Relaxed surfaces of MgMoO4 (R-3)

Miller indices refer to the conventional cell with roughly a = 5.2 Å, c = 20.7 Å. A slab's termination, or an adsorbate's site, needn't be the most stable one. Unless it was free, the lattice is the bulk crystal's, which may come from another functional.

A (0001) slab (4 Mg, 4 Mo and 16 O atoms), relaxed in r2SCAN+rVV10:
24
Lattice="5.1405 0 0 -2.5702 4.4518 0 0 0 28.6627" pbc="T T F"
O 0 0 7.304
Mo 0 0 8.981
O -0.844 1.471 9.617
O 1.718 2.986 9.617
O -0.874 4.447 9.617
Mg 2.57 1.484 10.759
Mg 0 2.968 10.786
O 3.459 0.014 11.921
O 0.853 1.449 11.921
O 3.399 2.989 11.921
Mo 0 0 12.578
O 0 0 14.267
O 0 2.968 14.395
Mo 0 2.968 16.085
O -0.853 1.519 16.742
O 1.681 2.954 16.742
O -0.829 4.431 16.742
Mg 0 0 17.877
Mg 2.57 1.484 17.904
O 0.844 1.497 19.045
O -1.696 2.973 19.045
O 0.852 4.434 19.045
Mo 0 2.968 19.681
O 0 2.968 21.359

A (0001) slab (6 Mg, 6 Mo and 24 O atoms), relaxed in r2SCAN+rVV10 with the first 14 atoms held:
36
Lattice="5.1405 0 0 -2.5702 4.4518 0 0 0 35.7633" pbc="T T F"
O 0 0 14.272
O 0 2.968 14.391
Mo 0 2.968 16.08
O -0.859 1.52 16.734
O 1.683 2.948 16.734
O -0.824 4.435 16.734
Mg 0 0 17.851
Mg 2.57 1.484 17.913
O 0.824 1.5 19.029
O -1.683 2.988 19.029
O 0.859 4.415 19.029
Mo 0 2.968 19.683
O 0 2.968 21.373
O 2.57 1.484 21.491
O 0 0 7.308
Mo 0 0 8.985
O -0.844 1.471 9.622
O 1.718 2.986 9.622
O -0.874 4.447 9.622
Mg 2.57 1.484 10.762
Mg 0 2.968 10.791
O 3.459 0.014 11.925
O 0.853 1.449 11.925
O 3.399 2.989 11.925
Mo 0 0 12.582
Mo 2.57 1.484 23.181
O 1.717 0.035 23.838
O 4.252 1.47 23.838
O 1.742 2.947 23.838
Mg 0 0 25.001
Mg 0 2.968 24.972
O 3.414 0.013 26.142
O 0.874 1.489 26.142
O 3.423 2.95 26.142
Mo 2.57 1.484 26.778
O 2.57 1.484 28.456
